Relaxed structures from a DFT study of these cases:
- an O vacancy with added H near the interface of amorphous HfO2 on amorphous InGaZnO4
- an O vacancy near the interface of amorphous HfO2 on amorphous InGaZnO4

They can include metastable forms and reference structures, such as a clean host or a free molecule. Learned potentials proposed many of the starting structures, and made any amorphous part.

A periodic cell (Ga20HHf40In20O159Zn20, charge +3), relaxed in r2SCAN:
260
Lattice="11 0 0 0 11 0 0 0 26.3517" pbc="T T T"
O 7.924 1.075 0.048
O 6.092 8.414 0.087
In 1.743 9.361 0.245
O 4.397 5.711 0.441
O 5.231 0.092 0.472
Ga 0.868 4.36 0.718
O 3.47 8.311 0.662
O 10.375 5.604 0.816
In 9.574 2.157 0.932
Zn 5.296 2.029 1.008
O 0.24 7.985 1.141
O 7.642 9.813 1.54
Zn 7.006 7.512 1.572
O 7.198 5.45 1.686
In 1.937 1.081 1.948
In 4.913 9.601 1.856
In 9.725 9.596 1.889
O 0.805 10.313 1.894
O 0.768 2.854 1.973
O 1.853 5.394 1.994
Zn 7.31 0.605 2.162
O 3.718 2.204 2.214
Ga 9.027 5.524 2.188
In 3.654 6.649 2.163
O 8.808 7.473 2.288
O 6.646 2.426 2.411
Ga 0.699 6.825 2.513
O 9.26 3.685 2.615
O 9.293 0.857 2.679
O 5.381 7.761 2.766
O 3.289 10.508 2.841
Zn 3.038 3.846 2.879
Zn 6.237 4.229 2.912
O 2.058 7.853 3.162
O 4.581 4.981 3.525
O 5.915 10.861 3.514
O 10.486 5.95 3.62
Ga 1.744 9.657 3.591
Zn 4.333 1.013 3.729
In 0.152 3.879 3.776
Zn 8.246 2.486 3.896
O 10.333 9.291 3.953
O 1.293 0.637 4.116
O 7.668 5.935 4.502
In 9.114 7.6 4.499
In 10.257 0.358 4.618
O 2.06 3.973 4.558
In 5.803 7.088 4.694
O 7.267 8.575 5.05
Ga 6.874 10.328 4.968
O 10.155 2.611 5.091
O 6.864 3.21 5.119
O 3.722 6.891 5.101
O 8.255 0.578 5.332
O 3.864 1.753 5.454
O 2.196 9.501 5.459
In 3.623 4.86 5.582
Ga 7.296 4.799 5.908
In 2.144 0.634 6.092
Zn 5.569 2.099 6.138
Ga 3.121 8.129 6.268
O 5.675 5.586 6.403
O 9.963 7.552 6.436
O 6.132 0.031 6.541
O 0.071 10.792 6.543
Zn 0.415 8.862 6.693
Ga 10.63 3.044 6.816
O 4.834 8.551 6.924
O 0.209 4.755 7.021
Ga 7.889 0.915 7.18
O 8.406 4.94 7.367
Ga 9.918 6.025 7.407
O 1.058 1.996 7.514
O 1.862 7.614 7.493
O 3.138 4.581 7.624
Zn 5.784 7.043 7.718
Ga 5.02 10.175 7.735
O 6.586 2.183 7.819
O 9.291 2.179 7.798
O 3.299 10.848 7.809
Zn 1.639 5.794 8.143
O 8.696 10.622 8.24
In 10.627 0.525 8.525
Zn 2.198 2.936 8.66
O 7.277 7.389 8.91
O 0.683 9.613 8.898
In 7.847 3.507 8.951
O 10.809 6.413 9.065
Ga 4.248 4.726 9.185
O 4.662 6.648 9.26
Ga 2.455 10.14 9.292
In 7.882 9.234 9.444
O 5.926 10.459 9.353
Zn 5.571 1.709 9.482
O 3.929 2.851 9.478
O 6.079 4.499 9.674
Ga 0.292 8.083 9.806
O 2.607 5.66 10.088
O 9.282 4.269 10.186
O 3.773 9.162 10.16
O 1.934 0.55 10.286
O 10.212 1.061 10.545
O 7.294 2.125 10.54
In 6.415 6.35 10.542
O 9.585 8.02 10.523
O 1.385 3.28 10.559
Ga 3.435 7.332 10.586
Ga 9.668 6.009 10.695
O 1.627 7.976 11.091
Ga 5.07 10.268 11.087
O 4.827 1.104 11.315
In 2.959 2.04 11.392
In 10.517 3.138 11.438
O 7.626 9.822 11.439
Ga 1.871 4.898 11.629
Zn 0.638 0.089 11.652
In 8.411 0.75 11.651
O 0.021 5.316 11.823
O 8.085 6.304 11.775
O 4.781 6.744 11.957
Zn 6.109 2.528 12.083
O 3.43 3.965 12.156
In 9.005 8.524 12.543
O 10.834 9.65 12.509
O 4.703 9.682 12.777
Ga 0.996 8.166 12.881
O 2.017 0.884 13.036
O 9.848 1.807 12.961
Ga 4.494 5.174 12.953
O 6.068 4.136 13.141
O 6.987 1.131 13.157
O 2.097 6.295 13.197
Zn 7.753 5.168 13.321
O 0.956 3.568 13.484
O 10.474 7.271 13.494
H 9.458 2.406 13.629
Zn 5.776 8.475 13.76
Zn 3.206 10.35 13.781
O 9.393 4.414 13.936
O 7.603 8.13 13.966
Hf 0.185 5.445 14.055
O 2.019 8.685 14.36
Hf 1.008 1.877 14.569
O 4.295 5.37 14.78
Hf 6.672 1.049 15.061
Hf 3.05 7.031 15.14
Zn 8.427 7.096 15.34
O 7.305 5.366 15.362
O 4.808 8.044 15.378
O 0.207 0.107 15.549
O 4.908 2.168 15.475
O 10.264 2.505 15.543
Hf 5.722 4.062 15.549
O 2.878 10.783 15.608
O 7.48 2.795 15.669
O 1.523 5.735 15.692
O 8.187 10.944 15.662
O 10.005 6.022 15.856
O 5.477 10.645 15.853
O 2.147 2.452 16.051
Hf 9.036 4.14 16.053
Hf 9.605 0.866 16.544
Hf 1.361 9.722 16.511
Hf 4.056 0.839 16.903
O 7.597 7.799 16.924
O 2.384 7.882 16.985
Hf 5.914 9.01 16.993
O 10.707 8.3 17.102
Hf 0.516 6.445 17.344
O 10.865 4.226 17.399
O 5.455 4.372 17.45
Hf 1.69 3.344 17.768
O 8.268 4.711 17.846
O 9.99 10.567 18.043
O 2.102 10.704 18.049
O 5.76 1.426 18.052
O 5.124 7.471 18.067
O 9.213 2.082 18.191
Hf 6.702 6.052 18.304
Hf 8.952 8.72 18.297
O 4.606 10.068 18.276
O 3.357 2.268 18.4
O 7.253 9.921 18.389
O 2.069 5.238 18.498
O 0.773 2.067 18.972
Hf 3.479 8.449 19.04
Hf 5.197 3.177 19.207
Hf 9.78 3.912 19.193
O 10.526 6.054 19.184
O 7.994 7.189 19.326
O 1.582 7.818 19.589
Hf 6.294 0.282 19.74
Hf 9.843 0.749 19.685
O 5.771 5.255 19.82
Hf 2.47 0.826 19.851
O 9.952 8.658 20.049
O 6.818 2.458 20.199
O 4.51 1.239 20.414
O 8.523 4.828 20.418
Hf 1.376 5.852 20.356
O 2.922 9.909 20.508
O 0.517 0.12 20.642
O 8.219 0.053 20.634
O 0.389 4.16 20.686
O 4.217 7.602 20.667
O 9.595 2.43 20.821
O 4.119 3.788 20.814
Hf 9.246 6.689 20.924
Hf 0.698 9.09 21.102
O 6.004 9.964 21.415
O 2.217 2.046 21.48
Hf 4.675 5.682 21.643
O 0.181 6.997 21.736
Hf 7.623 3.559 21.761
O 7.936 7.837 21.896
Hf 0.351 2.479 21.962
O 2.543 5.916 21.967
O 6.53 5.196 22.321
Hf 4.178 9.211 22.267
Hf 4.15 2.332 22.355
Hf 7.918 9.792 22.358
O 2.098 8.672 22.568
O 10.108 9.562 22.55
O 4.003 0.208 22.833
O 8.96 5.577 22.806
O 6.208 2.445 22.866
O 5.098 7.407 23.073
O 4.168 4.291 23.225
O 8.783 2.915 23.308
O 0.528 0.941 23.449
Hf 1.559 6.945 23.463
O 0.488 3.565 23.566
Hf 7.26 6.736 23.565
O 8.523 0.148 23.942
O 7.262 8.818 24.078
O 3.289 2.124 24.312
Hf 9.678 4.498 24.423
Hf 10.392 10.47 24.38
O 3.979 9.269 24.485
O 6.128 0.354 24.571
Hf 7.336 2.035 24.6
O 0.103 6.084 24.599
O 2.979 6.339 24.699
Hf 4.142 0.246 24.878
O 5.904 5.876 24.892
O 0.632 8.68 24.886
Hf 1.225 2.063 25.035
Hf 3.998 4.356 25.196
O 8.534 6.386 25.203
Hf 4.6 7.442 25.325
O 8.213 3.666 25.628
O 5.575 3.088 25.746
Hf 7.272 10.059 25.791
O 10.841 0.773 25.946
O 10.739 3.315 25.92
Hf 10.178 7.339 25.873
O 9.303 9.294 25.896
O 2.26 3.71 26.019
O 2.415 0.423 26.126
Zn 6.793 4.828 26.27

A periodic cell (Ga20HHf40In20O159Zn20, charge +1), relaxed in r2SCAN:
260
Lattice="11 0 0 0 11 0 0 0 26.3517" pbc="T T T"
O 7.918 1.032 0.054
O 6.082 8.394 0.078
In 1.737 9.322 0.225
O 4.371 5.712 0.447
O 5.197 0.098 0.501
Ga 0.878 4.338 0.73
O 3.455 8.28 0.686
In 9.578 2.141 0.914
O 10.391 5.596 0.871
Zn 5.263 2.031 1.022
O 0.234 7.966 1.115
O 7.643 9.771 1.528
Zn 7.011 7.516 1.583
O 7.207 5.439 1.665
In 4.868 9.578 1.847
In 1.921 1.052 1.929
In 9.724 9.579 1.866
O 0.786 10.296 1.858
O 0.753 2.834 1.983
O 1.85 5.362 2.013
Zn 7.297 0.598 2.076
O 3.688 2.18 2.22
Ga 9.016 5.515 2.232
In 3.645 6.617 2.213
O 8.815 7.464 2.303
O 6.646 2.431 2.397
Ga 0.672 6.788 2.482
O 9.295 0.824 2.624
O 9.241 3.664 2.648
O 5.385 7.75 2.77
Zn 3.005 3.8 2.937
Zn 6.197 4.239 2.855
O 3.245 10.466 2.862
O 2.012 7.831 3.151
O 5.887 10.868 3.422
O 4.551 4.934 3.497
O 10.478 5.939 3.638
Ga 1.661 9.628 3.589
Zn 4.287 0.969 3.734
In 0.141 3.867 3.789
Zn 8.159 2.481 3.878
O 10.365 9.304 3.933
O 1.268 0.645 4.089
O 7.679 5.982 4.5
In 9.143 7.617 4.515
In 10.233 0.402 4.581
O 2.034 4.013 4.609
In 5.814 7.167 4.729
Ga 6.873 10.387 4.87
O 3.713 6.865 5.016
O 7.302 8.649 4.999
O 6.824 3.238 5.131
O 8.211 0.69 5.213
O 10.225 2.647 5.172
O 3.798 1.773 5.414
O 2.115 9.471 5.458
In 3.652 4.848 5.612
Ga 7.297 4.83 5.886
In 2.069 0.67 6.08
Zn 5.472 2.174 6.147
Ga 3.06 8.07 6.194
O 5.668 5.612 6.34
O 6.052 0.123 6.375
O 9.961 7.559 6.459
O 0.018 10.801 6.482
Zn 0.429 8.851 6.722
O 4.798 8.547 6.792
Ga 10.664 3.099 6.912
Ga 7.814 1.013 7.075
O 0.154 4.814 7.302
O 8.388 4.925 7.359
O 1.857 7.493 7.442
Ga 9.824 6.11 7.544
Ga 4.951 10.216 7.544
O 1.051 1.99 7.596
O 9.233 2.2 7.735
O 3.28 4.533 7.651
Zn 5.664 7.023 7.702
O 3.233 10.859 7.723
O 6.513 2.226 7.823
Zn 1.742 5.682 8.147
O 8.548 10.64 8.055
In 10.482 0.462 8.43
O 7.308 7.309 8.645
O 0.703 9.628 8.797
In 7.822 3.512 8.921
Zn 2.168 2.455 9.05
O 5.828 10.503 9.132
In 7.671 9.231 9.232
Ga 2.451 10.13 9.245
Ga 4.253 4.621 9.308
O 4.637 6.524 9.268
O 10.492 6.635 9.253
Zn 5.65 1.525 9.567
O 4.018 2.759 9.606
Ga 0.062 8.31 9.921
O 6.157 4.502 10.045
O 3.705 9.002 9.974
O 9.374 4.063 10.133
O 2.545 5.524 10.161
O 2.123 0.583 10.281
O 10.251 1.041 10.408
O 9.419 8.925 10.43
O 7.407 2.087 10.545
In 6.439 6.619 10.524
Ga 3.304 7.235 10.546
Ga 9.741 5.744 10.728
O 1.502 3.099 10.848
O 1.5 7.952 11.041
Ga 5.047 9.905 10.999
O 6.586 8.784 11.056
O 4.968 0.771 11.313
In 10.52 2.952 11.473
O 8.271 6.422 11.542
Zn 0.721 0.267 11.63
In 8.437 0.471 11.563
In 3.26 1.953 11.601
Zn 6.732 3.343 11.818
Ga 1.899 4.763 11.825
O 0.012 5.115 11.896
O 4.681 6.77 11.944
O 3.573 3.949 12.256
H 5.881 1.054 12.351
In 8.724 8.422 12.378
O 0.069 9.73 12.545
O 4.402 9.536 12.712
Ga 1.016 8.125 12.884
O 6.616 1.395 13.025
O 10.415 1.522 12.988
Ga 4.605 5.234 12.97
O 2.186 0.968 13.136
O 2.037 6.341 13.211
O 6.308 4.495 13.255
O 10.39 7.306 13.319
Zn 5.567 8.253 13.441
O 1.048 3.745 13.696
O 7.351 7.773 13.774
Zn 3.095 10.304 13.812
Zn 9.941 10.679 13.796
Zn 7.799 5.916 13.929
O 9.243 4.601 14.046
Hf 0.067 5.537 14.123
Hf 0.951 1.966 14.509
O 1.927 8.639 14.459
O 4.309 5.407 14.786
Hf 6.731 1.077 14.975
O 8.468 0.047 15.079
Hf 3.008 7.03 15.168
O 4.761 8.083 15.259
O 0.255 10.98 15.295
O 4.938 2.184 15.359
Hf 5.744 4.089 15.523
O 7.47 2.792 15.618
O 10.27 2.42 15.694
O 1.596 5.676 15.738
O 2.983 10.722 15.656
O 7.229 5.402 15.883
O 10.121 5.92 15.982
O 5.658 10.72 15.99
O 2.206 2.277 16.113
Hf 9.066 4.126 16.126
Hf 9.721 0.655 16.599
Hf 1.443 9.784 16.636
Hf 4.05 1.017 16.779
Hf 5.855 8.821 16.792
O 2.432 7.909 17.037
O 7.533 7.871 16.967
O 10.825 8.271 17.036
O 5.37 4.275 17.428
Hf 0.586 6.389 17.351
O 10.892 4.149 17.546
Hf 1.758 3.343 17.756
O 0.104 10.818 17.83
O 5.045 7.296 17.896
O 8.577 10.331 17.924
O 8.305 4.444 17.994
O 5.707 1.356 18.105
Hf 6.777 5.961 18.076
Hf 9.146 8.439 18.146
O 2.766 10.573 18.109
O 9.295 1.812 18.221
O 3.427 2.317 18.42
O 2.09 5.234 18.544
O 5.346 9.723 18.651
Hf 3.63 8.445 19.043
O 0.954 2.14 19.058
Hf 5.244 3.194 19.202
Hf 9.819 3.555 19.221
O 10.556 6.246 19.193
O 8.076 7.053 19.269
Hf 9.84 0.271 19.573
O 5.864 5.215 19.729
O 1.707 7.826 19.66
Hf 6.183 0.244 19.809
Hf 2.537 0.82 19.828
O 10.076 9.073 19.854
O 6.838 2.43 20.215
Hf 1.326 5.825 20.351
O 4.532 1.224 20.49
O 8.683 4.613 20.507
O 0.649 0.108 20.645
O 3.021 9.893 20.582
O 8.092 10.88 20.572
O 9.712 2.026 20.733
O 0.319 4.123 20.732
O 4.306 7.564 20.674
O 4.178 3.791 20.828
Hf 9.227 6.506 20.922
Hf 0.812 9.09 21.074
O 2.282 2.042 21.496
Hf 4.679 5.679 21.581
O 5.979 9.946 21.565
O 0.128 7.028 21.703
Hf 7.52 3.538 21.762
O 7.978 7.785 21.85
Hf 0.371 2.294 21.862
O 2.527 5.912 21.944
O 6.515 5.209 22.292
Hf 4.186 9.21 22.319
Hf 7.931 9.738 22.331
Hf 4.128 2.337 22.396
O 10.112 9.569 22.511
O 2.106 8.643 22.61
O 8.931 5.567 22.843
O 3.98 0.207 22.891
O 6.17 2.406 22.916
O 5.101 7.394 23.119
O 8.745 2.867 23.232
O 4.156 4.299 23.234
O 0.595 0.844 23.435
O 0.42 3.424 23.525
Hf 1.544 6.914 23.453
Hf 7.249 6.726 23.577
O 8.525 0.12 23.936
O 7.308 8.763 24.079
Hf 10.406 10.424 24.344
O 3.299 2.133 24.358
Hf 9.7 4.401 24.352
O 3.962 9.256 24.541
O 6.131 0.295 24.595
Hf 7.354 1.957 24.575
O 0.084 6.019 24.579
O 2.951 6.329 24.702
Hf 4.136 0.234 24.914
O 5.9 5.833 24.899
O 0.617 8.625 24.868
Hf 1.207 2.058 25.003
Hf 4.01 4.331 25.206
O 8.502 6.354 25.242
Hf 4.583 7.403 25.342
O 8.243 3.589 25.587
O 5.584 3.077 25.768
Hf 7.291 10.002 25.781
O 10.808 0.782 25.899
O 10.748 3.322 25.928
Hf 10.166 7.279 25.862
O 9.315 9.258 25.888
O 2.253 3.698 26.015
O 2.389 0.392 26.128
Zn 6.864 4.8 26.235

A periodic cell (Ga20HHf40In20O159Zn20, charge +1), relaxed in r2SCAN:
260
Lattice="11 0 0 0 11 0 0 0 26.3517" pbc="T T T"
O 7.856 1.053 0.058
O 6.039 8.387 0.116
In 1.711 9.29 0.259
O 4.368 5.683 0.446
O 5.174 0.068 0.463
Ga 0.821 4.327 0.726
O 3.434 8.25 0.676
In 9.521 2.14 0.925
O 10.325 5.571 0.867
Zn 5.233 2.009 1.007
O 0.203 7.937 1.135
O 7.609 9.781 1.534
Zn 6.968 7.494 1.606
O 7.164 5.422 1.692
In 4.844 9.558 1.836
In 1.874 1.033 1.922
In 9.683 9.56 1.881
O 0.745 10.274 1.869
O 0.721 2.824 1.983
O 1.816 5.355 1.989
Zn 7.265 0.595 2.086
O 3.648 2.151 2.194
Ga 8.975 5.503 2.248
In 3.631 6.585 2.215
O 8.78 7.456 2.297
O 6.615 2.416 2.368
Ga 0.657 6.773 2.503
O 9.265 0.822 2.641
O 9.209 3.652 2.66
O 5.348 7.736 2.792
O 3.213 10.445 2.838
Zn 2.956 3.772 2.906
Zn 6.187 4.203 2.919
O 2.001 7.819 3.147
O 5.846 10.855 3.409
O 4.505 4.89 3.478
O 10.449 5.926 3.64
Ga 1.64 9.611 3.594
Zn 4.241 0.95 3.72
In 0.104 3.847 3.796
Zn 8.149 2.442 3.878
O 10.333 9.285 3.941
O 1.248 0.613 4.095
O 7.661 5.978 4.5
In 9.118 7.602 4.524
In 10.214 0.376 4.599
O 2 3.988 4.586
In 5.782 7.17 4.755
Ga 6.848 10.375 4.846
O 3.673 6.813 5.001
O 7.287 8.642 4.988
O 6.774 3.255 5.054
O 8.186 0.678 5.209
O 10.205 2.614 5.181
O 3.764 1.758 5.399
O 2.092 9.435 5.458
In 3.642 4.793 5.581
Ga 7.283 4.811 5.876
In 2.051 0.634 6.089
Zn 5.455 2.145 6.107
Ga 3.027 8.019 6.179
O 6.017 0.098 6.341
O 5.656 5.59 6.328
O 9.953 7.527 6.459
O -0.001 10.773 6.498
O 4.788 8.492 6.734
Zn 0.407 8.829 6.736
Ga 10.654 3.055 6.922
Ga 7.798 0.97 7.078
O 0.152 4.772 7.293
O 8.396 4.87 7.336
Ga 9.822 6.07 7.531
O 1.843 7.464 7.456
Ga 4.943 10.156 7.505
O 1.032 1.939 7.615
O 3.282 4.478 7.616
Zn 5.649 6.992 7.702
O 3.226 10.806 7.712
O 6.509 2.211 7.752
O 9.23 2.157 7.753
O 8.546 10.588 8.034
Zn 1.75 5.63 8.122
In 10.448 0.428 8.468
O 7.313 7.254 8.628
O 0.692 9.608 8.818
In 7.809 3.48 8.915
Zn 2.176 2.359 9.055
O 5.853 10.414 9.062
O 4.606 6.473 9.236
O 10.494 6.585 9.239
In 7.678 9.176 9.229
Ga 2.461 10.058 9.235
Ga 4.279 4.556 9.256
Zn 5.661 1.429 9.495
O 4.019 2.687 9.564
Ga 0.082 8.25 9.926
O 3.726 8.941 9.938
O 6.147 4.468 9.966
O 2.528 5.447 10.127
O 9.332 4.032 10.2
O 2.179 0.507 10.301
O 7.375 2.002 10.415
O 9.44 8.854 10.435
O 10.163 0.998 10.479
In 6.438 6.554 10.493
Ga 3.286 7.182 10.518
Ga 9.764 5.724 10.733
O 1.446 2.915 10.845
O 6.559 8.712 11.038
Ga 5.028 9.856 11.019
O 1.518 7.924 11.05
O 5.105 0.688 11.266
Zn 0.719 0.301 11.542
In 8.247 0.38 11.54
In 10.434 2.91 11.536
In 3.424 1.826 11.565
O 8.277 6.372 11.56
Ga 1.899 4.529 11.684
Zn 6.748 3.122 11.873
O 0.097 5.134 11.853
O 4.664 6.731 11.886
O 3.636 3.895 12.135
In 8.688 8.456 12.391
O 0.233 9.83 12.603
O 4.308 9.436 12.699
Ga 4.613 5.198 12.882
Ga 1.082 8.222 12.933
O 10.775 1.568 13.085
O 7.434 1.667 13.057
O 6.298 4.46 13.181
O 10.424 7.362 13.249
O 2.617 0.988 13.301
O 2.065 6.612 13.398
Zn 5.559 8.187 13.366
O 1.335 3.896 13.57
Zn 7.888 5.78 13.643
O 7.32 7.662 13.732
Zn 10.239 10.766 13.898
O 9.446 4.552 13.969
Hf 0.202 5.62 14.053
Zn 3.339 10.269 14.092
Hf 1.365 2.107 14.409
O 4.32 5.546 14.699
O 1.823 8.784 14.712
Hf 7.159 1.15 14.896
O 5.479 2.363 15.242
Hf 2.984 7.098 15.234
O 4.648 8.278 15.184
O 8.81 10.922 15.204
O 0.529 0.261 15.46
Hf 5.7 4.343 15.514
O 7.41 5.229 15.635
O 5.87 10.834 15.744
H 8.164 9.275 15.779
O 8.325 2.409 15.868
O 2.745 2.545 15.888
O 0.004 2.748 15.9
O 1.701 5.62 15.868
O 10.259 6.065 15.874
O 3.197 10.713 15.996
Hf 9.247 4.293 16.085
Hf 9.898 1.14 16.534
O 7.801 8.705 16.49
Hf 4.345 1.244 16.583
Hf 1.338 9.759 16.643
Hf 5.763 8.955 16.702
O 2.494 7.901 17.163
O 10.847 8.299 17.155
O 5.458 4.195 17.449
Hf 0.604 6.422 17.425
O 5.641 7.11 17.441
Hf 1.71 3.387 17.483
O 10.879 4.369 17.596
O 10.391 10.644 17.832
O 8.36 4.539 17.888
O 5.705 1.351 18.085
Hf 9.122 8.838 18.18
O 9.323 2.011 18.29
O 3.372 2.281 18.296
Hf 6.817 5.821 18.344
O 2.182 10.38 18.337
O 5.049 9.7 18.474
O 2.08 5.164 18.584
O 7.939 10.454 18.663
O 0.938 2.113 18.77
O 8.113 7.257 18.999
Hf 3.332 8.635 19.12
Hf 5.107 3.13 19.237
Hf 9.812 3.83 19.265
O 10.546 6.111 19.292
Hf 9.565 0.529 19.667
Hf 2.423 0.913 19.736
O 1.521 7.821 19.721
Hf 6.266 0.212 19.796
O 5.695 5.216 19.814
O 9.919 8.88 20.039
O 6.772 2.454 20.179
O 4.46 1.244 20.398
O 8.453 4.851 20.382
Hf 1.339 5.794 20.395
O 0.391 0.2 20.625
O 4.173 7.585 20.6
O 2.879 9.961 20.643
O 9.559 2.319 20.78
O 4.033 3.778 20.838
O 0.333 4.102 20.783
Hf 9.23 6.707 20.864
O 8.05 0.211 21.007
Hf 0.667 9.157 21.142
O 5.928 9.888 21.434
O 2.169 1.996 21.47
Hf 4.607 5.683 21.63
Hf 7.557 3.524 21.732
O 0.091 7.017 21.777
O 7.863 7.804 21.823
Hf 0.276 2.299 21.922
O 2.496 5.93 22.011
O 6.465 5.158 22.302
Hf 4.127 9.199 22.289
Hf 4.074 2.313 22.363
Hf 7.857 9.755 22.415
O 2.037 8.675 22.624
O 10.041 9.526 22.595
O 8.915 5.543 22.773
O 3.984 0.194 22.856
O 6.14 2.429 22.861
O 5.037 7.36 23.059
O 4.105 4.274 23.241
O 8.711 2.853 23.273
O 0.518 0.827 23.464
Hf 7.218 6.68 23.529
Hf 1.491 6.945 23.487
O 0.394 3.422 23.556
O 8.476 0.073 24.035
O 7.2 8.732 24.106
O 3.225 2.093 24.323
Hf 9.635 4.43 24.368
Hf 10.356 10.405 24.421
O 3.948 9.24 24.506
O 6.087 0.302 24.559
Hf 7.274 1.993 24.581
O 0.059 6.007 24.613
O 2.921 6.332 24.726
Hf 4.093 0.22 24.891
O 5.873 5.846 24.886
O 0.579 8.61 24.906
Hf 1.159 2.041 25.018
Hf 3.949 4.332 25.207
O 8.487 6.321 25.183
Hf 4.567 7.403 25.33
O 8.167 3.622 25.592
O 5.525 3.052 25.735
Hf 7.235 10.016 25.794
O 10.685 3.308 25.929
Hf 10.121 7.258 25.888
O 9.26 9.224 25.918
O 10.774 0.766 25.951
O 2.206 3.677 26.016
O 2.354 0.358 26.122
Zn 6.778 4.809 26.265
